Relaxed structures from a DFT study of Al(C2H5)3 adsorbed on Al-terminated θ-CuAl2(001) precovered with 2.2 dmap per nm²

They can include metastable forms and reference structures, such as a clean host or a free molecule. Learned potentials proposed many of the starting structures, and made any amorphous part.

A slab (Al81C26Cu30H63N4O4), relaxed in rev-vdW-DF2 with the first 60 atoms held:
208
Lattice="13.5152 0 0 0 13.5152 0 0 0 30" pbc="T T F"
Al 2.275 0.068 6
Al 5.474 0.428 6
Al 13.447 2.275 6
Al 3.131 2.635 6
Al 7.681 2.771 6
Al 10.88 3.131 6
Al 5.338 4.978 6
Al 8.537 5.338 6
Al 13.087 5.474 6
Al 2.771 5.834 6
Al 10.744 7.681 6
Al 0.428 8.041 6
Al 4.978 8.177 6
Al 8.177 8.537 6
Al 2.635 10.384 6
Al 5.834 10.744 6
Al 10.384 10.88 6
Al 0.068 11.24 6
Al 8.041 13.087 6
Al 11.24 13.447 6
Cu 0 0 7.218
Cu 9.461 1.352 7.218
Cu 5.406 2.703 7.218
Cu 1.352 4.055 7.218
Cu 10.812 5.406 7.218
Cu 6.758 6.758 7.218
Cu 2.703 8.109 7.218
Cu 12.164 9.461 7.218
Cu 8.109 10.812 7.218
Cu 4.055 12.164 7.218
Al 3.987 0.924 8.435
Al 7.186 1.284 8.435
Al 11.736 1.419 8.435
Al 1.419 1.779 8.435
Al 9.393 3.627 8.435
Al 12.591 3.987 8.435
Al 3.627 4.122 8.435
Al 6.826 4.482 8.435
Al 1.284 6.33 8.435
Al 4.482 6.69 8.435
Al 9.033 6.826 8.435
Al 12.232 7.186 8.435
Al 6.69 9.033 8.435
Al 9.889 9.393 8.435
Al 0.924 9.529 8.435
Al 4.122 9.889 8.435
Al 12.096 11.736 8.435
Al 1.779 12.096 8.435
Al 6.33 12.232 8.435
Al 9.529 12.591 8.435
Cu 0 0 9.653
Cu 9.461 1.352 9.653
Cu 5.406 2.703 9.653
Cu 1.352 4.055 9.653
Cu 10.812 5.406 9.653
Cu 6.758 6.758 9.653
Cu 2.703 8.109 9.653
Cu 12.164 9.461 9.653
Cu 8.109 10.812 9.653
Cu 4.055 12.164 9.653
Al 8.52 5.278 10.732
Al 2.6 10.408 10.747
Al 5.79 10.696 10.734
Al 10.412 10.941 10.698
Al 5.505 0.433 10.781
Al 13.456 2.259 10.813
Al 3.093 2.58 10.752
Al 7.682 2.714 10.82
Al 10.931 3.107 10.78
Al 5.308 4.979 10.769
Al 13.126 5.484 10.789
Al 2.737 5.838 10.81
Al 10.699 7.728 10.803
Al 0.456 8.025 10.768
Al 4.961 8.192 10.791
Al 8.19 8.567 10.844
Al 8.05 13.111 10.824
Al 11.257 13.441 10.787
Al 2.24 0.027 10.851
Al 0.048 11.249 10.854
Cu 1.353 4.095 12.149
Cu 10.879 5.458 12.134
Cu 6.81 6.833 12.134
Cu 2.692 8.041 12.14
Cu 12.221 9.459 12.134
Cu 8.102 10.832 12.117
Cu 4.015 12.218 12.15
Cu 9.46 1.343 12.151
Cu 5.507 2.651 12.161
Cu 13.512 13.428 12.182
Al 12.487 7.146 12.838
Al 6.344 12.349 12.833
Al 1.068 9.724 12.937
Al 3.828 1.036 12.96
Al 9.41 3.712 12.969
Al 12.562 3.838 13.034
Al 3.705 4.081 12.966
Al 6.911 4.54 13.009
Al 4.547 6.588 12.98
Al 9.088 6.885 12.99
Al 6.448 9.166 12.992
Al 9.99 9.607 13.046
Al 9.796 12.511 12.965
Al 11.742 1.357 13.104
Al 1.334 1.809 13.127
Al 3.956 9.959 13.129
Al 1.824 12.214 13.431
Al 7.429 1.71 13.489
Al 1.845 6.114 13.522
Al 12.265 11.596 13.48
O 6.805 0.024 14.181
O 0.157 6.714 14.219
O 9.504 8.256 14.311
O 12.604 11.285 15.201
H 7.722 8.704 15.286
H 5.544 11.476 15.444
H 0.239 0.332 15.528
H 11.633 7.989 15.451
H 9.266 10.63 15.506
H 4.104 7.085 15.622
C 0.116 7.204 15.571
H 0.576 8.213 15.589
C 8.785 8.525 15.551
C 6.438 13.453 15.567
H 5.477 0.472 15.698
H 9.803 1.92 15.694
N 7.693 2.022 15.719
H 9.133 3.568 15.692
N 2.268 6.057 15.748
H 8.922 6.391 15.721
H 2.692 8.144 15.75
N 1.751 12.398 15.723
H 3.795 12.865 15.714
H 2.712 0.767 15.78
H 6.748 3.902 15.759
H 3.897 4.72 15.781
H 11.32 0.082 15.914
H 5.636 2.53 15.897
H 2.293 3.947 15.919
H 6.55 6.222 15.925
H 7.256 11.495 15.924
H 11.733 6.304 16.044
H 1.178 10.38 15.968
H 2.942 10.679 15.98
C 6.299 12.024 16.032
H 8.484 0.123 16.144
C 9.011 2.558 16.111
C 3.127 7.204 16.113
C 12.213 7.296 16.077
C 6.618 2.909 16.212
C 2.897 4.811 16.231
C 9.373 9.77 16.19
C 0.483 13.018 16.216
C 2.87 13.259 16.15
C 7.54 0.67 16.301
H 0.426 5.235 16.33
C 1.965 11.06 16.316
C 12.801 12.067 16.342
C 0.936 6.212 16.37
C 8.913 7.26 16.413
H 10.446 9.64 16.395
H 6.199 7.89 16.465
C 11.565 12.889 16.724
C 6.524 6.897 16.801
H 9.872 7.274 16.946
H 10.704 12.221 16.868
H 12.205 7.674 17.113
H 8.86 10.009 17.131
H 5.999 11.996 17.09
H 9.103 2.593 17.213
H 8.29 4.914 17.178
H 3.26 7.25 17.211
H 13.007 11.375 17.189
H 0.676 13.453 17.218
H 6.653 2.985 17.316
H 2.984 4.829 17.335
H 2.954 13.266 17.255
H 7.342 0.732 17.389
H 1.031 6.52 17.429
N 7.86 6.981 17.442
H 6.67 9.815 17.448
H 1.963 11.121 17.421
H 5.802 6.523 17.54
H 11.73 13.455 17.655
C 8.197 5.642 17.996
H 9.151 5.697 18.537
C 6.614 9.739 18.547
H 4.624 8.802 18.594
H 4.557 10.572 18.555
H 7.411 5.323 18.689
H 7.073 10.679 18.911
H 10.913 6.994 18.991
H 10.047 9.395 18.994
C 5.131 9.714 18.954
Al 7.736 8.202 19.172
C 9.623 8.643 19.684
C 10.665 7.536 19.92
H 5.92 6.496 20.009
H 5.006 9.726 20.047
H 11.621 7.925 20.314
C 6.734 7.072 20.495
H 10.308 6.781 20.638
H 9.492 9.198 20.636
H 8.056 5.355 20.925
H 6.187 7.818 21.105
C 7.512 6.156 21.454
H 8.268 6.723 22.018
H 6.864 5.66 22.197

A slab (Al81C26Cu30H63N4O4), relaxed in rev-vdW-DF2 with the first 60 atoms held:
208
Lattice="13.5152 0 0 0 13.5152 0 0 0 30" pbc="T T F"
Al 2.275 0.068 6
Al 5.474 0.428 6
Al 13.447 2.275 6
Al 3.131 2.635 6
Al 7.681 2.771 6
Al 10.88 3.131 6
Al 5.338 4.978 6
Al 8.537 5.338 6
Al 13.087 5.474 6
Al 2.771 5.834 6
Al 10.744 7.681 6
Al 0.428 8.041 6
Al 4.978 8.177 6
Al 8.177 8.537 6
Al 2.635 10.384 6
Al 5.834 10.744 6
Al 10.384 10.88 6
Al 0.068 11.24 6
Al 8.041 13.087 6
Al 11.24 13.447 6
Cu 0 0 7.218
Cu 9.461 1.352 7.218
Cu 5.406 2.703 7.218
Cu 1.352 4.055 7.218
Cu 10.812 5.406 7.218
Cu 6.758 6.758 7.218
Cu 2.703 8.109 7.218
Cu 12.164 9.461 7.218
Cu 8.109 10.812 7.218
Cu 4.055 12.164 7.218
Al 3.987 0.924 8.435
Al 7.186 1.284 8.435
Al 11.736 1.419 8.435
Al 1.419 1.779 8.435
Al 9.393 3.627 8.435
Al 12.591 3.987 8.435
Al 3.627 4.122 8.435
Al 6.826 4.482 8.435
Al 1.284 6.33 8.435
Al 4.482 6.69 8.435
Al 9.033 6.826 8.435
Al 12.232 7.186 8.435
Al 6.69 9.033 8.435
Al 9.889 9.393 8.435
Al 0.924 9.529 8.435
Al 4.122 9.889 8.435
Al 12.096 11.736 8.435
Al 1.779 12.096 8.435
Al 6.33 12.232 8.435
Al 9.529 12.591 8.435
Cu 0 0 9.653
Cu 9.461 1.352 9.653
Cu 5.406 2.703 9.653
Cu 1.352 4.055 9.653
Cu 10.812 5.406 9.653
Cu 6.758 6.758 9.653
Cu 2.703 8.109 9.653
Cu 12.164 9.461 9.653
Cu 8.109 10.812 9.653
Cu 4.055 12.164 9.653
Al 8.519 5.277 10.731
Al 2.6 10.408 10.747
Al 5.79 10.695 10.734
Al 10.412 10.94 10.699
Al 5.505 0.433 10.782
Al 13.457 2.258 10.813
Al 3.093 2.581 10.753
Al 7.681 2.713 10.821
Al 10.932 3.106 10.78
Al 5.308 4.979 10.769
Al 13.126 5.484 10.788
Al 2.737 5.838 10.81
Al 10.701 7.726 10.804
Al 0.457 8.024 10.767
Al 4.962 8.192 10.79
Al 8.191 8.566 10.843
Al 8.05 13.111 10.824
Al 11.257 13.44 10.786
Al 2.24 0.027 10.85
Al 0.048 11.248 10.855
Cu 1.354 4.096 12.15
Cu 10.881 5.456 12.135
Cu 6.811 6.832 12.132
Cu 2.693 8.041 12.139
Cu 12.222 9.456 12.136
Cu 8.102 10.83 12.117
Cu 4.015 12.218 12.15
Cu 9.458 1.342 12.151
Cu 5.507 2.65 12.161
Cu 13.513 13.429 12.181
Al 12.493 7.143 12.839
Al 6.343 12.348 12.832
Al 1.068 9.721 12.939
Al 3.827 1.036 12.961
Al 9.409 3.711 12.968
Al 12.562 3.834 13.032
Al 3.706 4.082 12.967
Al 6.91 4.54 13.01
Al 4.551 6.589 12.98
Al 9.089 6.884 12.987
Al 6.45 9.164 12.991
Al 9.991 9.605 13.048
Al 9.794 12.51 12.966
Al 11.741 1.354 13.105
Al 1.332 1.81 13.13
Al 3.958 9.959 13.127
Al 1.823 12.212 13.431
Al 7.428 1.708 13.49
Al 1.853 6.116 13.523
Al 12.264 11.598 13.478
O 6.802 0.022 14.181
O 0.161 6.704 14.22
O 9.504 8.25 14.309
O 12.604 11.291 15.199
H 7.725 8.708 15.288
H 5.552 11.465 15.447
H 0.246 0.333 15.528
H 11.589 7.878 15.461
H 9.289 10.618 15.515
C 0.098 7.164 15.581
H 4.084 7.168 15.614
H 0.521 8.189 15.623
C 8.787 8.518 15.551
C 6.441 13.445 15.568
H 5.479 0.46 15.705
H 9.802 1.919 15.696
N 7.692 2.016 15.719
H 9.129 3.565 15.691
N 2.284 6.078 15.746
H 8.905 6.381 15.707
H 2.636 8.177 15.725
N 1.752 12.393 15.721
H 3.798 12.85 15.711
H 2.722 0.757 15.777
H 6.741 3.894 15.761
H 3.957 4.797 15.783
H 11.327 0.092 15.915
H 5.633 2.519 15.896
H 2.382 3.972 15.937
H 6.533 6.219 15.923
H 7.268 11.488 15.915
H 11.743 6.191 16.033
H 1.173 10.376 15.965
H 2.937 10.67 15.978
C 6.31 12.014 16.031
H 8.489 0.118 16.139
C 9.009 2.556 16.111
C 12.19 7.198 16.081
C 3.102 7.258 16.101
C 2.876 13.249 16.148
C 6.614 2.899 16.213
C 2.958 4.859 16.238
C 9.388 9.754 16.195
C 0.487 13.018 16.216
C 7.544 0.663 16.3
H 0.467 5.196 16.317
C 1.962 11.054 16.314
C 12.803 12.071 16.341
C 0.947 6.188 16.368
C 8.905 7.246 16.405
H 10.461 9.612 16.397
H 6.197 7.89 16.463
C 11.568 12.896 16.723
C 6.514 6.895 16.799
H 9.865 7.247 16.936
H 10.705 12.23 16.864
H 12.165 7.561 17.121
H 8.879 9.994 17.138
H 6.018 11.983 17.09
H 9.099 2.592 17.214
H 8.275 4.902 17.163
H 3.229 7.321 17.199
H 13.006 11.378 17.187
H 0.683 13.451 17.218
H 6.648 2.974 17.317
H 3.048 4.891 17.341
H 2.96 13.255 17.252
H 7.349 0.724 17.388
H 1.032 6.487 17.431
N 7.853 6.968 17.435
H 1.958 11.116 17.419
H 5.792 6.526 17.54
H 6.692 9.813 17.458
H 11.734 13.459 17.656
C 8.185 5.626 17.984
H 9.139 5.675 18.525
H 4.639 8.783 18.578
C 6.625 9.726 18.556
H 4.566 10.553 18.551
H 7.397 5.307 18.675
C 5.139 9.694 18.949
H 7.081 10.663 18.933
H 10.904 6.941 18.985
H 10.066 9.354 18.983
Al 7.743 8.182 19.172
C 9.636 8.608 19.677
C 10.668 7.491 19.912
H 5.919 6.485 20.005
H 5.005 9.697 20.042
H 11.631 7.873 20.296
C 6.74 7.05 20.492
H 10.31 6.745 20.638
H 9.514 9.167 20.627
H 8.049 5.318 20.904
H 6.201 7.796 21.111
C 7.514 6.12 21.441
H 8.277 6.676 22.007
H 6.864 5.624 22.182

A slab (Al81C26Cu30H63N4O4), relaxed in rev-vdW-DF2 with the first 60 atoms held:
208
Lattice="13.5152 0 0 0 13.5152 0 0 0 30" pbc="T T F"
Al 2.275 0.068 6
Al 5.474 0.428 6
Al 13.447 2.275 6
Al 3.131 2.635 6
Al 7.681 2.771 6
Al 10.88 3.131 6
Al 5.338 4.978 6
Al 8.537 5.338 6
Al 13.087 5.474 6
Al 2.771 5.834 6
Al 10.744 7.681 6
Al 0.428 8.041 6
Al 4.978 8.177 6
Al 8.177 8.537 6
Al 2.635 10.384 6
Al 5.834 10.744 6
Al 10.384 10.88 6
Al 0.068 11.24 6
Al 8.041 13.087 6
Al 11.24 13.447 6
Cu 0 0 7.218
Cu 9.461 1.352 7.218
Cu 5.406 2.703 7.218
Cu 1.352 4.055 7.218
Cu 10.812 5.406 7.218
Cu 6.758 6.758 7.218
Cu 2.703 8.109 7.218
Cu 12.164 9.461 7.218
Cu 8.109 10.812 7.218
Cu 4.055 12.164 7.218
Al 3.987 0.924 8.435
Al 7.186 1.284 8.435
Al 11.736 1.419 8.435
Al 1.419 1.779 8.435
Al 9.393 3.627 8.435
Al 12.591 3.987 8.435
Al 3.627 4.122 8.435
Al 6.826 4.482 8.435
Al 1.284 6.33 8.435
Al 4.482 6.69 8.435
Al 9.033 6.826 8.435
Al 12.232 7.186 8.435
Al 6.69 9.033 8.435
Al 9.889 9.393 8.435
Al 0.924 9.529 8.435
Al 4.122 9.889 8.435
Al 12.096 11.736 8.435
Al 1.779 12.096 8.435
Al 6.33 12.232 8.435
Al 9.529 12.591 8.435
Cu 0 0 9.653
Cu 9.461 1.352 9.653
Cu 5.406 2.703 9.653
Cu 1.352 4.055 9.653
Cu 10.812 5.406 9.653
Cu 6.758 6.758 9.653
Cu 2.703 8.109 9.653
Cu 12.164 9.461 9.653
Cu 8.109 10.812 9.653
Cu 4.055 12.164 9.653
Al 8.506 5.298 10.704
Al 13.111 5.521 10.727
Al 2.816 5.807 10.747
Al 10.398 10.957 10.745
Al 11.257 0.006 10.848
Al 2.301 0.09 10.777
Al 5.503 0.431 10.824
Al 13.398 2.268 10.783
Al 3.133 2.614 10.77
Al 7.688 2.787 10.758
Al 10.86 3.122 10.825
Al 10.714 7.658 10.832
Al 0.442 8.029 10.783
Al 4.957 8.205 10.768
Al 8.225 8.498 10.791
Al 2.703 10.373 10.834
Al 5.814 10.754 10.796
Al 0.132 11.219 10.753
Al 8.042 13.116 10.832
Al 5.37 4.961 10.863
Cu 13.479 0.035 12.139
Cu 5.45 2.75 12.14
Cu 1.307 4.013 12.095
Cu 10.775 5.403 12.121
Cu 6.689 6.744 12.142
Cu 2.709 8.16 12.138
Cu 12.105 9.389 12.112
Cu 9.546 1.393 12.195
Cu 8.069 10.799 12.153
Cu 4.096 12.134 12.195
Al 12.516 3.872 12.849
Al 6.473 9.067 12.816
Al 1.562 1.724 12.988
Al 9.048 3.761 12.976
Al 4.354 6.557 12.973
Al 12.419 7.071 12.97
Al 9.829 9.34 12.994
Al 0.838 9.572 13.027
Al 12.045 11.667 12.976
Al 1.728 12.068 12.953
Al 4.028 0.953 13.094
Al 7.267 1.43 13.136
Al 3.559 4.075 13.067
Al 1.358 6.275 13.06
Al 8.888 6.618 13.089
Al 6.415 12.442 13.078
Al 9.557 12.557 13.068
Al 3.578 10.034 13.533
Al 11.666 0.947 13.583
Al 6.516 4.614 13.6
O 12.102 2.71 14.243
O 5.272 9.413 14.188
O 9.407 7.996 14.309
H 11.16 7.204 15.088
H 6.533 10.689 15.205
O 6.175 4.579 15.33
C 5.77 9.925 15.446
H 13.384 12.46 15.43
H 9.201 1.923 15.476
H 12.716 5.064 15.495
C 10.229 7.676 15.472
H 11.114 9.651 15.474
H 0.612 0.554 15.559
H 0.188 2.771 15.567
H 7.714 2.838 15.613
C 12.601 2.897 15.587
H 7.192 8.32 15.631
H 3.733 3.811 15.735
H 2.566 6.134 15.737
H 3.786 8.033 15.7
N 3.292 10.1 15.678
N 12.003 0.506 15.751
H 5.174 2.004 15.827
H 9.138 5.82 15.812
H 4.898 6.137 15.808
H 2.052 8.407 15.814
H 3.538 0.103 15.893
Al 7.046 0.374 15.917
H 1.248 10.564 15.886
H 4.612 11.697 15.889
H 2.335 11.978 15.851
H 11.053 12.14 15.874
H 1.529 4.719 16.003
C 13.338 13.42 15.963
C 8.27 1.998 16.065
C 12.239 4.277 16.103
H 11.148 4.413 16.061
C 3.053 8.715 16.145
C 4.599 10.628 16.143
H 9.987 0.02 16.185
C 6.43 8.82 16.247
C 10.575 8.979 16.192
C 2.218 10.953 16.223
C 5.327 5.209 16.258
C 11.936 1.824 16.425
C 9.503 6.697 16.373
H 8.419 11.652 16.43
C 10.991 13.127 16.352
C 5.321 1.17 16.537
H 10.877 2.086 16.542
C 2.097 5.526 16.523
H 13.263 8.922 16.464
H 9.631 9.481 16.468
H 12.631 7.261 16.617
H 5.71 8.066 16.587
C 4.154 4.292 16.653
C 3.977 0.51 16.82
H 8.647 7.187 16.855
C 7.648 12.254 16.948
H 6.768 11.599 17.021
H 13.508 13.258 17.045
H 12.578 4.398 17.145
H 1.384 6.151 17.084
C 12.681 8.235 17.122
H 6.928 9.251 17.131
H 3.229 1.222 17.222
H 10.177 6.353 17.171
H 3.116 8.658 17.247
H 4.675 10.531 17.242
H 4.561 3.48 17.269
H 6.924 6.263 17.299
H 2.26 10.955 17.328
H 12.394 1.766 17.431
N 3.11 4.983 17.409
N 11.35 8.751 17.406
H 11.177 13.028 17.437
H 5.672 1.667 17.467
C 8.569 2.402 17.522
C 6.107 5.569 17.52
H 4.057 13.201 17.549
H 9.033 3.405 17.585
H 12.044 10.75 17.747
H 6.547 4.653 17.945
H 9.243 1.698 18.035
H 1.962 3.259 17.971
H 7.65 2.449 18.129
H 13.233 8.105 18.065
C 11.433 9.95 18.225
H 5.439 6.023 18.268
C 2.496 4.134 18.416
H 10.427 10.352 18.411
C 8.087 12.558 18.394
H 9.035 13.111 18.441
H 7.339 13.173 18.923
H 1.763 4.717 18.996
H 8.222 11.638 18.992
H 3.261 3.751 19.107
H 11.896 9.705 19.192

A slab (Al81C26Cu30H63N4O4), relaxed in rev-vdW-DF2 with the first 60 atoms held:
208
Lattice="13.5152 0 0 0 13.5152 0 0 0 30" pbc="T T F"
Al 2.275 0.068 6
Al 5.474 0.428 6
Al 13.447 2.275 6
Al 3.131 2.635 6
Al 7.681 2.771 6
Al 10.88 3.131 6
Al 5.338 4.978 6
Al 8.537 5.338 6
Al 13.087 5.474 6
Al 2.771 5.834 6
Al 10.744 7.681 6
Al 0.428 8.041 6
Al 4.978 8.177 6
Al 8.177 8.537 6
Al 2.635 10.384 6
Al 5.834 10.744 6
Al 10.384 10.88 6
Al 0.068 11.24 6
Al 8.041 13.087 6
Al 11.24 13.447 6
Cu 0 0 7.218
Cu 9.461 1.352 7.218
Cu 5.406 2.703 7.218
Cu 1.352 4.055 7.218
Cu 10.812 5.406 7.218
Cu 6.758 6.758 7.218
Cu 2.703 8.109 7.218
Cu 12.164 9.461 7.218
Cu 8.109 10.812 7.218
Cu 4.055 12.164 7.218
Al 3.987 0.924 8.435
Al 7.186 1.284 8.435
Al 11.736 1.419 8.435
Al 1.419 1.779 8.435
Al 9.393 3.627 8.435
Al 12.591 3.987 8.435
Al 3.627 4.122 8.435
Al 6.826 4.482 8.435
Al 1.284 6.33 8.435
Al 4.482 6.69 8.435
Al 9.033 6.826 8.435
Al 12.232 7.186 8.435
Al 6.69 9.033 8.435
Al 9.889 9.393 8.435
Al 0.924 9.529 8.435
Al 4.122 9.889 8.435
Al 12.096 11.736 8.435
Al 1.779 12.096 8.435
Al 6.33 12.232 8.435
Al 9.529 12.591 8.435
Cu 0 0 9.653
Cu 9.461 1.352 9.653
Cu 5.406 2.703 9.653
Cu 1.352 4.055 9.653
Cu 10.812 5.406 9.653
Cu 6.758 6.758 9.653
Cu 2.703 8.109 9.653
Cu 12.164 9.461 9.653
Cu 8.109 10.812 9.653
Cu 4.055 12.164 9.653
Al 8.512 5.268 10.716
Al 5.795 10.704 10.748
Al 10.411 10.936 10.705
Al 2.253 0.034 10.845
Al 5.517 0.431 10.789
Al 13.463 2.259 10.805
Al 3.099 2.587 10.757
Al 7.679 2.709 10.825
Al 10.93 3.103 10.768
Al 5.308 4.985 10.774
Al 13.128 5.493 10.784
Al 2.742 5.842 10.815
Al 10.699 7.727 10.795
Al 0.457 8.032 10.779
Al 4.957 8.192 10.793
Al 8.192 8.564 10.839
Al 2.605 10.406 10.757
Al 8.057 13.103 10.835
Al 11.255 13.433 10.786
Al 0.057 11.251 10.853
Cu 1.36 4.105 12.146
Cu 10.877 5.45 12.114
Cu 6.798 6.827 12.116
Cu 2.688 8.042 12.147
Cu 12.228 9.481 12.149
Cu 8.107 10.822 12.13
Cu 4.041 12.218 12.144
Cu 9.447 1.336 12.166
Cu 5.502 2.657 12.161
Cu 0.019 13.445 12.172
Al 12.466 7.156 12.837
Al 6.362 12.364 12.873
Al 3.84 1.035 12.961
Al 9.402 3.71 12.952
Al 12.565 3.832 12.996
Al 3.704 4.103 12.965
Al 6.901 4.547 13.014
Al 4.551 6.615 13.019
Al 9.071 6.844 12.97
Al 6.457 9.149 12.987
Al 10 9.569 13.04
Al 1.062 9.708 12.955
Al 9.8 12.493 12.977
Al 11.744 1.369 13.071
Al 1.352 1.824 13.127
Al 3.975 9.958 13.133
Al 1.855 12.189 13.392
Al 7.407 1.735 13.52
Al 1.814 6.136 13.533
Al 12.294 11.656 13.48
O 0.09 6.673 14.233
O 6.802 0.035 14.254
O 9.523 8.179 14.27
H 7.917 9.086 15.226
O 12.646 11.553 15.236
H 11.18 6.845 15.435
H 0.635 0.507 15.522
H 7.876 6.561 15.481
C 8.828 8.512 15.504
H 11.773 5.176 15.624
C 13.321 6.697 15.645
H 6.25 11.216 15.614
H 3.98 12.486 15.611
H 3.127 0.542 15.704
H 11.76 0.641 15.704
N 7.641 2.107 15.719
H 9.727 2.47 15.743
N 2.183 6.058 15.733
H 3.665 7.561 15.716
H 7.998 11.564 15.668
N 1.885 12.345 15.681
C 6.753 13.33 15.676
H 5.515 2.228 15.837
H 6.37 3.782 15.831
H 8.703 3.934 15.755
H 4.109 5.202 15.797
H 2.004 8.174 15.754
H 10.018 10.303 15.844
H 2.765 4.033 15.899
H 2.808 10.471 15.922
H 5.748 0.108 16.032
H 8.796 0.382 15.98
C 11.916 6.218 15.955
H 13.435 7.74 15.996
H 1.019 10.434 15.95
C 7.015 11.882 16.048
C 8.805 2.913 16.147
H 0.59 4.744 16.064
C 2.668 7.394 16.147
C 3.139 13.021 16.073
C 6.404 2.752 16.216
C 3.114 5.024 16.226
C 8.409 7.22 16.211
C 0.74 13.149 16.192
C 7.794 0.742 16.271
C 0.841 5.795 16.293
H 6.136 8.581 16.32
C 1.906 10.992 16.276
C 12.907 12.408 16.281
C 9.731 9.374 16.365
H 9.318 6.688 16.53
C 11.803 13.437 16.541
H 5.719 6.867 16.587
H 10.658 8.834 16.616
H 10.832 12.93 16.61
H 11.732 6.285 17.039
C 6.208 7.758 17.047
H 6.997 11.761 17.144
H 0.987 0.012 17.205
H 12.983 11.761 17.217
H 3.251 13.018 17.176
H 6.391 2.766 17.323
H 8.86 2.94 17.253
H 3.166 5.057 17.331
H 2.716 7.463 17.251
H 9.209 9.629 17.298
H 7.729 0.758 17.377
H 0.843 5.928 17.393
N 7.596 7.485 17.395
H 1.935 11.058 17.38
H 11.983 0.485 17.472
H 12.817 9.222 17.558
H 5.645 8.04 17.95
H 7.264 5.441 17.962
H 9.98 11.577 18.171
C 7.676 6.399 18.358
H 8.723 6.229 18.649
C 12.941 9.32 18.654
H 0.515 9.248 18.834
H 12.637 7.171 19.085
H 11.147 8.133 19.104
Al 12.329 11.143 19.168
C 10.404 11.636 19.188
H 7.105 6.663 19.261
C 12.219 8.156 19.358
H 2.03 11.794 19.445
H 10.333 12.702 19.475
H 0.017 13.359 19.631
H 9.501 9.734 19.829
C 9.539 10.788 20.143
C 0.03 12.376 20.142
H 8.496 11.145 20.191
C 1.478 11.932 20.389
H 12.284 8.23 20.456
H 1.523 10.967 20.919
H 2.051 12.657 20.991
H 13.049 12.576 21.112
H 9.925 10.802 21.176
